Relaxed surfaces of GeS2SeTe3Cd3Li2 (P1)

Miller indices refer to the conventional cell with roughly a = 7.7 Å, b = 7.5 Å, c = 7.6 Å, alpha = 60.9°, beta = 62.0°, gamma = 59.4°. A slab's termination, or an adsorbate's site, needn't be the most stable one. Unless it was free, the lattice is the bulk crystal's, which may come from another functional.

A (010) slab (6 Cd, 2 Ge, 4 Li, 4 S, 2 Se and 6 Te atoms), relaxed in r2SCAN+rVV10 with the first 10 atoms held:
24
Lattice="7.6884 0 0 3.6452 6.7826 0 0 0 24.6696" pbc="T T F"
Li 7.643 6.356 9.719
Ge 7.69 0.028 10.188
Se 5.573 5.624 10.94
S 9.571 5.715 10.989
Cd 5.114 2.937 11.139
Te 7.847 2.293 11.368
Li 9.703 4.906 13.301
Cd 6.02 6.751 13.353
Te 3.653 2.464 13.477
S 7.42 4.699 14.106
Te 7.76 4.733 7.175
Li 5.846 6.705 7.576
Cd 6.461 2.48 7.907
S 7.555 0.148 7.987
Te 3.802 2.111 8.715
Cd 9.307 3.786 9.308
Te 7.595 0.016 14.801
Cd 5.475 1.741 15.518
Li 3.756 4.513 16.24
Ge 7.47 4.7 16.332
Cd 1.674 1.313 16.459
S 5.73 3.64 17.154
Se 9.361 3.705 17.314
Te 3.984 0.218 17.482

A (010) slab (12 Cd, 4 Ge, 8 Li, 8 S, 4 Se and 12 Te atoms), relaxed in r2SCAN+rVV10 with the first 16 atoms held:
48
Lattice="7.7001 0 0 0.4208 13.5446 0 0 0 26.6025" pbc="T T F"
Cd 1.368 3.658 11.139
Cd 5.429 10.43 11.139
Te 2.095 0.946 11.368
Te 6.155 7.718 11.368
Li 5.275 0.548 13.301
Li 1.636 7.321 13.301
Cd 5.156 4.666 13.353
Cd 1.517 11.438 13.353
Te 0.26 4.721 13.477
Te 4.321 11.493 13.477
S 4.012 2.461 14.106
S 0.372 9.233 14.106
Te 4.009 6.757 14.891
Te 8.07 13.529 14.891
Cd 0.337 2.701 15.424
Cd 4.398 9.473 15.424
Te 4.124 2.053 7.102
Te 0.487 8.985 7.226
Li 1.329 11.608 7.645
Cd 1.575 2.314 7.871
Cd 5.566 8.901 7.917
S 7.698 0.215 8.052
S 4.062 6.888 8.056
Te 4.042 11.132 8.8
Te 7.676 4.382 8.853
Cd 4.098 0.324 9.22
Cd 0.527 7.074 9.248
Li 5.335 3.098 9.372
Li 1.874 9.709 9.683
Ge 7.662 0.077 10.24
Ge 4.055 6.783 10.216
S 5.87 1.117 11.015
Se 3.95 4.521 10.992
Se 8.007 11.322 10.952
S 2.263 7.811 11.071
Cd 6.323 5.672 15.985
Li 5.923 12.264 15.965
Li 2.053 5.453 16.225
Ge 3.987 2.396 16.317
Ge 0.428 9.198 16.291
Cd 2.396 12.742 16.512
S 2.159 3.309 17.138
S 6.291 10.168 17.125
Se 4.113 0.258 17.341
Se 0.361 7.049 17.35
Te 6.083 3.368 17.491
Te 2.482 10.136 17.527
Li 5.975 8.14 18.202

A (001) slab (6 Cd, 2 Ge, 4 Li, 4 S, 2 Se and 6 Te atoms), relaxed in r2SCAN+rVV10 with the first 10 atoms held:
24
Lattice="7.5283 0 0 3.6167 6.6189 0 0 0 25.0361" pbc="T T F"
Te 7.191 4.313 10.587
Cd 2.554 0.266 11.118
Cd 2.483 4.293 11.261
Te 7.306 0.322 11.451
Se 3.72 0.422 13.586
Li 7.315 2.231 13.695
S 9.357 3.59 13.688
S 5.441 3.775 13.767
Li 9.59 5.968 13.869
Ge 3.691 2.642 14.454
Se 7.369 2.518 7.07
S 5.524 5.723 7.435
S 9.177 5.765 7.427
Li 1.969 1.391 7.67
Li 3.598 4.468 7.693
Ge 7.349 4.679 8
Cd 6.139 1.125 8.929
Te 3.64 2.367 9.639
Cd 5.95 5.731 15.383
Te 7.391 0.412 15.98
Cd 9.579 4.799 16.78
Cd 6.187 2.664 17.02
Te 3.4 2.371 17.058
Te 7.091 5.068 17.879

A (110) slab (6 Cd, 2 Ge, 4 Li, 4 S, 2 Se and 6 Te atoms), relaxed in r2SCAN+rVV10 with the first 9 atoms held:
24
Lattice="7.5426 0 0 0.0761 7.6997 0 0 0 25.4277" pbc="T T F"
S 2.172 4.013 10.656
Se 5.94 4.11 10.838
Cd 6.636 6.687 11.425
Te 4.223 0.356 12.203
Li 2.629 2.745 12.677
Li 5.8 2.487 12.75
Te 0.861 5.943 13.488
S 0.457 2.116 13.628
Te 4.308 4.104 14.681
Te 3.952 1.885 7.821
Li 5.684 7.305 7.787
S 3.988 5.689 8.101
Te 0.399 7.687 9.184
Ge 4.009 3.895 9.377
Cd 3.173 7.533 9.647
Cd 0.309 2.589 9.871
Cd 4.281 6.926 14.822
Ge 0.401 0.316 14.917
Cd 7.082 4.039 15.285
S 6.169 0.239 16.206
Se 2.29 0.326 16.412
Cd 2.552 3.033 16.511
Li 0.344 6.714 17.568
Te 0.436 4.011 17.886

A (011) slab (6 Cd, 2 Ge, 4 Li, 4 S, 2 Se and 6 Te atoms), relaxed in r2SCAN+rVV10 with the first 10 atoms held:
24
Lattice="7.666 0 0 0.1855 7.6861 0 0 0 24.9313" pbc="T T F"
Cd 6.64 1.509 10.894
Cd 1.706 6.038 10.861
Te 0.245 3.864 11.838
Li 5.583 5.541 12.333
Cd 2.597 2.512 12.599
S 5.969 0.125 12.984
Te 2.511 7.472 13.25
Ge 0.207 7.684 14.344
Li 7.128 3.705 14.424
Te 4.21 3.935 14.386
Te 5.752 3.661 7.154
S 2.016 3.677 7.941
Cd 7.671 5.1 8.402
Ge 3.941 3.964 8.885
Te 0.418 0.088 8.96
Li 3.276 0.122 8.978
S 4.191 5.773 10.206
Se 4.091 2.055 10.398
Cd 4.901 1.469 15.609
S 7.549 1.759 15.706
Cd 2.858 5.856 15.827
Se 0.141 5.841 15.853
Li 0.932 0.277 17.262
Te 3.686 0.017 17.573
